Relaxed structures: CsRbSn2O3

Biaxial strain was applied to CsRbSn2O3 in the (10-10) plane. Positive strain is tensile. Indices refer to the conventional cell of the ordered crystal (R-3m). The atoms and the rest of the lattice relaxed, so that the only stress is the imposed one.

CsRbSn2O3 (R-3m), relaxed in SCAN+rVV10 (VASP):
{"group": "R-3m", "cell": {"a": 6.104, "c": 15.825}, "sites": [["Cs", "3a", 0, 0, 0], ["O", "9d", 0, 0.5, 0.5], ["Rb", "3b", 0, 0, 0.5], ["Sn", "6c", 0, 0, 0.2329]]}

CsRbSn2O3 (R-3m), relaxed in HISS (our DFT code):
{"group": "R-3m", "cell": {"a": 6.088, "c": 16.14}, "sites": [["Cs", "3a", 0, 0, 0], ["O", "9d", 0, 0.5, 0.5], ["Rb", "3b", 0, 0, 0.5], ["Sn", "6c", 0, 0, 0.2297]]}

CsRbSn2O3 (R-3m), -0.8% biaxial strain in the (10-10) plane, relaxed in HSE06 (our DFT code):
{"group": "C2/m", "cell": {"a": 10.685, "b": 6.103, "c": 6.465, "beta": 123.36}, "sites": [["Cs", "2a", 0, 0, 0], ["O", "2c", 0, 0, 0.5], ["O", "4f", 0.25, 0.25, 0.5], ["Rb", "2d", 0, 0.5, 0.5], ["Sn", "4i", 0.2293, 0, 0.6896]]}

CsRbSn2O3 (R-3m), -0.8% biaxial strain in the (10-10) plane, relaxed in PBEsol (our DFT code):
{"group": "C2/m", "cell": {"a": 10.654, "b": 6.085, "c": 6.3, "beta": 124.2}, "sites": [["Cs", "2a", 0, 0, 0], ["O", "2c", 0, 0, 0.5], ["O", "4f", 0.25, 0.25, 0.5], ["Rb", "2d", 0, 0.5, 0.5], ["Sn", "4i", 0.233, 0, 0.7009]]}

CsRbSn2O3 (R-3m), -0.8% biaxial strain in the (10-10) plane, relaxed in r2SCAN (our DFT code):
{"group": "C2/m", "cell": {"a": 10.664, "b": 6.09, "c": 6.409, "beta": 123.59}, "sites": [["Cs", "2a", 0, 0, 0], ["O", "2c", 0, 0, 0.5], ["O", "4f", 0.25, 0.25, 0.5], ["Rb", "2d", 0, 0.5, 0.5], ["Sn", "4i", 0.2308, 0, 0.6943]]}

CsRbSn2O3 (R-3m), -0.8% biaxial strain in the (10-10) plane, relaxed in r2SCAN+D3(BJ) (our DFT code):
{"group": "C2/m", "cell": {"a": 10.613, "b": 6.061, "c": 6.325, "beta": 123.9}, "sites": [["Cs", "2a", 0, 0, 0], ["O", "2c", 0, 0, 0.5], ["O", "4f", 0.25, 0.25, 0.5], ["Rb", "2d", 0, 0.5, 0.5], ["Sn", "4i", 0.2324, 0, 0.6991]]}

CsRbSn2O3 (R-3m), -0.8% biaxial strain in the (10-10) plane, relaxed in SCAN+rVV10 (VASP):
{"group": "C2/m", "cell": {"a": 10.609, "b": 6.056, "c": 6.303, "beta": 123.86}, "sites": [["Cs", "2a", 0, 0, 0], ["O", "2c", 0, 0, 0.5], ["O", "4f", 0.25, 0.25, 0.5], ["Rb", "2d", 0, 0.5, 0.5], ["Sn", "4i", 0.2327, 0, 0.701]]}

CsRbSn2O3 (R-3m), -0.8% biaxial strain in the (10-10) plane, relaxed in HISS (our DFT code):
{"group": "C2/m", "cell": {"a": 10.574, "b": 6.04, "c": 6.392, "beta": 123.39}, "sites": [["Cs", "2a", 0, 0, 0], ["O", "2c", 0, 0, 0.5], ["O", "4f", 0.25, 0.25, 0.5], ["Rb", "2d", 0, 0.5, 0.5], ["Sn", "4i", 0.23, 0, 0.6916]]}

CsRbSn2O3 (R-3m), -0.8% biaxial strain in the (10-10) plane, relaxed in LDA (CP2K):
{"group": "C2/m", "cell": {"a": 10.528, "b": 6.011, "c": 6.199, "beta": 124.34}, "sites": [["Cs", "2a", 0, 0, 0], ["O", "2c", 0, 0, 0.5], ["O", "4f", 0.25, 0.25, 0.5], ["Rb", "2d", 0, 0.5, 0.5], ["Sn", "4i", 0.2335, 0, 0.7024]]}

CsRbSn2O3 (R-3m), -1.6% biaxial strain in the (10-10) plane, relaxed in HSE06 (our DFT code):
{"group": "C2/m", "cell": {"a": 10.715, "b": 6.054, "c": 6.43, "beta": 123.58}, "sites": [["Cs", "2a", 0, 0, 0], ["O", "2c", 0, 0, 0.5], ["O", "4f", 0.25, 0.25, 0.5], ["Rb", "2d", 0, 0.5, 0.5], ["Sn", "4i", 0.2295, 0, 0.6919]]}

CsRbSn2O3 (R-3m), -1.6% biaxial strain in the (10-10) plane, relaxed in PBEsol (our DFT code):
{"group": "C2/m", "cell": {"a": 10.686, "b": 6.036, "c": 6.264, "beta": 124.39}, "sites": [["Cs", "2a", 0, 0, 0], ["O", "2c", 0, 0, 0.5], ["O", "4f", 0.25, 0.25, 0.5], ["Rb", "2d", 0, 0.5, 0.5], ["Sn", "4i", 0.2331, 0, 0.7034]]}

CsRbSn2O3 (R-3m), -1.6% biaxial strain in the (10-10) plane, relaxed in r2SCAN (our DFT code):
{"group": "C2/m", "cell": {"a": 10.695, "b": 6.041, "c": 6.373, "beta": 123.81}, "sites": [["Cs", "2a", 0, 0, 0], ["O", "2c", 0, 0, 0.5], ["O", "4f", 0.25, 0.25, 0.5], ["Rb", "2d", 0, 0.5, 0.5], ["Sn", "4i", 0.231, 0, 0.6967]]}

CsRbSn2O3 (R-3m), -1.6% biaxial strain in the (10-10) plane, relaxed in r2SCAN+D3(BJ) (our DFT code):
{"group": "C2/m", "cell": {"a": 10.645, "b": 6.012, "c": 6.289, "beta": 124.1}, "sites": [["Cs", "2a", 0, 0, 0], ["O", "2c", 0, 0, 0.5], ["O", "4f", 0.25, 0.25, 0.5], ["Rb", "2d", 0, 0.5, 0.5], ["Sn", "4i", 0.2325, 0, 0.7015]]}

CsRbSn2O3 (R-3m), -1.6% biaxial strain in the (10-10) plane, relaxed in SCAN+rVV10 (VASP):
{"group": "C2/m", "cell": {"a": 10.646, "b": 6.007, "c": 6.271, "beta": 124.12}, "sites": [["Cs", "2a", 0, 0, 0], ["O", "2c", 0, 0, 0.5], ["O", "4f", 0.25, 0.25, 0.5], ["Rb", "2d", 0, 0.5, 0.5], ["Sn", "4i", 0.2329, 0, 0.7032]]}

CsRbSn2O3 (R-3m), -1.6% biaxial strain in the (10-10) plane, relaxed in HISS (our DFT code):
{"group": "C2/m", "cell": {"a": 10.604, "b": 5.991, "c": 6.357, "beta": 123.61}, "sites": [["Cs", "2a", 0, 0, 0], ["O", "2c", 0, 0, 0.5], ["O", "4f", 0.25, 0.25, 0.5], ["Rb", "2d", 0, 0.5, 0.5], ["Sn", "4i", 0.2302, 0, 0.694]]}

CsRbSn2O3 (R-3m), -1.6% biaxial strain in the (10-10) plane, relaxed in LDA (CP2K):
{"group": "C2/m", "cell": {"a": 10.562, "b": 5.963, "c": 6.163, "beta": 124.54}, "sites": [["Cs", "2a", 0, 0, 0], ["O", "2c", 0, 0, 0.5], ["O", "4f", 0.25, 0.25, 0.5], ["Rb", "2d", 0, 0.5, 0.5], ["Sn", "4i", 0.2336, 0, 0.7048]]}

CsRbSn2O3 (R-3m), -2.4% biaxial strain in the (10-10) plane, relaxed in HSE06 (our DFT code):
{"group": "C2/m", "cell": {"a": 10.746, "b": 6.005, "c": 6.393, "beta": 123.8}, "sites": [["Cs", "2a", 0, 0, 0], ["O", "2c", 0, 0, 0.5], ["O", "4f", 0.25, 0.25, 0.5], ["Rb", "2d", 0, 0.5, 0.5], ["Sn", "4i", 0.2297, 0, 0.6944]]}

CsRbSn2O3 (R-3m), -2.4% biaxial strain in the (10-10) plane, relaxed in PBEsol (our DFT code):
{"group": "C2/m", "cell": {"a": 10.719, "b": 5.987, "c": 6.227, "beta": 124.58}, "sites": [["Cs", "2a", 0, 0, 0], ["O", "2c", 0, 0, 0.5], ["O", "4f", 0.25, 0.25, 0.5], ["Rb", "2d", 0, 0.5, 0.5], ["Sn", "4i", 0.2332, 0, 0.7059]]}

CsRbSn2O3 (R-3m), -2.4% biaxial strain in the (10-10) plane, relaxed in r2SCAN (our DFT code):
{"group": "C2/m", "cell": {"a": 10.728, "b": 5.992, "c": 6.337, "beta": 124.01}, "sites": [["Cs", "2a", 0, 0, 0], ["O", "2c", 0, 0, 0.5], ["O", "4f", 0.25, 0.25, 0.5], ["Rb", "2d", 0, 0.5, 0.5], ["Sn", "4i", 0.2311, 0, 0.6991]]}

CsRbSn2O3 (R-3m), -2.4% biaxial strain in the (10-10) plane, relaxed in r2SCAN+D3(BJ) (our DFT code):
{"group": "C2/m", "cell": {"a": 10.678, "b": 5.963, "c": 6.253, "beta": 124.3}, "sites": [["Cs", "2a", 0, 0, 0], ["O", "2c", 0, 0, 0.5], ["O", "4f", 0.25, 0.25, 0.5], ["Rb", "2d", 0, 0.5, 0.5], ["Sn", "4i", 0.2326, 0, 0.704]]}

CsRbSn2O3 (R-3m), -2.4% biaxial strain in the (10-10) plane, relaxed in SCAN+rVV10 (VASP):
{"group": "C2/m", "cell": {"a": 10.686, "b": 5.958, "c": 6.237, "beta": 124.35}, "sites": [["Cs", "2a", 0, 0, 0], ["O", "2c", 0, 0, 0.5], ["O", "4f", 0.25, 0.25, 0.5], ["Rb", "2d", 0, 0.5, 0.5], ["Sn", "4i", 0.233, 0, 0.7055]]}

CsRbSn2O3 (R-3m), -2.4% biaxial strain in the (10-10) plane, relaxed in HISS (our DFT code):
{"group": "C2/m", "cell": {"a": 10.636, "b": 5.942, "c": 6.321, "beta": 123.83}, "sites": [["Cs", "2a", 0, 0, 0], ["O", "2c", 0, 0, 0.5], ["O", "4f", 0.25, 0.25, 0.5], ["Rb", "2d", 0, 0.5, 0.5], ["Sn", "4i", 0.2303, 0, 0.6964]]}

CsRbSn2O3 (R-3m), -2.4% biaxial strain in the (10-10) plane, relaxed in LDA (CP2K):
{"group": "C2/m", "cell": {"a": 10.597, "b": 5.914, "c": 6.127, "beta": 124.73}, "sites": [["Cs", "2a", 0, 0, 0], ["O", "2c", 0, 0, 0.5], ["O", "4f", 0.25, 0.25, 0.5], ["Rb", "2d", 0, 0.5, 0.5], ["Sn", "4i", 0.2337, 0, 0.7073]]}

CsRbSn2O3 (R-3m), -2.4% biaxial strain in the (10-10) plane, other dimensions held, relaxed in HSE06 (our DFT code):
{"group": "C2/m", "cell": {"a": 10.656, "b": 6.005, "c": 6.391, "beta": 123.76}, "sites": [["Cs", "2a", 0, 0, 0], ["O", "2c", 0, 0, 0.5], ["O", "4f", 0.25, 0.25, 0.5], ["Rb", "2d", 0, 0.5, 0.5], ["Sn", "4i", 0.2308, 0, 0.6954]]}

CsRbSn2O3 (R-3m), -2.4% biaxial strain in the (10-10) plane, other dimensions held, relaxed in PBEsol (our DFT code):
{"group": "C2/m", "cell": {"a": 10.624, "b": 5.987, "c": 6.231, "beta": 124.63}, "sites": [["Cs", "2a", 0, 0, 0], ["O", "2c", 0, 0, 0.5], ["O", "4f", 0.25, 0.25, 0.5], ["Rb", "2d", 0, 0.5, 0.5], ["Sn", "4i", 0.2346, 0, 0.7071]]}

CsRbSn2O3 (R-3m), -2.4% biaxial strain in the (10-10) plane, other dimensions held, relaxed in r2SCAN (our DFT code):
{"group": "C2/m", "cell": {"a": 10.634, "b": 5.992, "c": 6.337, "beta": 124.01}, "sites": [["Cs", "2a", 0, 0, 0], ["O", "2c", 0, 0, 0.5], ["O", "4f", 0.25, 0.25, 0.5], ["Rb", "2d", 0, 0.5, 0.5], ["Sn", "4i", 0.2323, 0, 0.7002]]}

CsRbSn2O3 (R-3m), -2.4% biaxial strain in the (10-10) plane, other dimensions held, relaxed in r2SCAN+D3(BJ) (our DFT code):
{"group": "C2/m", "cell": {"a": 10.583, "b": 5.963, "c": 6.255, "beta": 124.33}, "sites": [["Cs", "2a", 0, 0, 0], ["O", "2c", 0, 0, 0.5], ["O", "4f", 0.25, 0.25, 0.5], ["Rb", "2d", 0, 0.5, 0.5], ["Sn", "4i", 0.2339, 0, 0.7051]]}

CsRbSn2O3 (R-3m), -2.4% biaxial strain in the (10-10) plane, other dimensions held, relaxed in SCAN+rVV10 (VASP):
{"group": "C2/m", "cell": {"a": 10.574, "b": 5.958, "c": 6.24, "beta": 124.39}, "sites": [["Cs", "2a", 0, 0, 0], ["O", "2c", 0, 0, 0.5], ["O", "4f", 0.25, 0.25, 0.5], ["Rb", "2d", 0, 0.5, 0.5], ["Sn", "4i", 0.2347, 0, 0.707]]}

CsRbSn2O3 (R-3m), -2.4% biaxial strain in the (10-10) plane, other dimensions held, relaxed in HISS (our DFT code):
{"group": "C2/m", "cell": {"a": 10.545, "b": 5.942, "c": 6.319, "beta": 123.8}, "sites": [["Cs", "2a", 0, 0, 0], ["O", "2c", 0, 0, 0.5], ["O", "4f", 0.25, 0.25, 0.5], ["Rb", "2d", 0, 0.5, 0.5], ["Sn", "4i", 0.2314, 0, 0.6975]]}

CsRbSn2O3 (R-3m), -2.4% biaxial strain in the (10-10) plane, other dimensions held, relaxed in LDA (CP2K):
{"group": "C2/m", "cell": {"a": 10.495, "b": 5.914, "c": 6.132, "beta": 124.79}, "sites": [["Cs", "2a", 0, 0, 0], ["O", "2c", 0, 0, 0.5], ["O", "4f", 0.25, 0.25, 0.5], ["Rb", "2d", 0, 0.5, 0.5], ["Sn", "4i", 0.2351, 0, 0.7084]]}
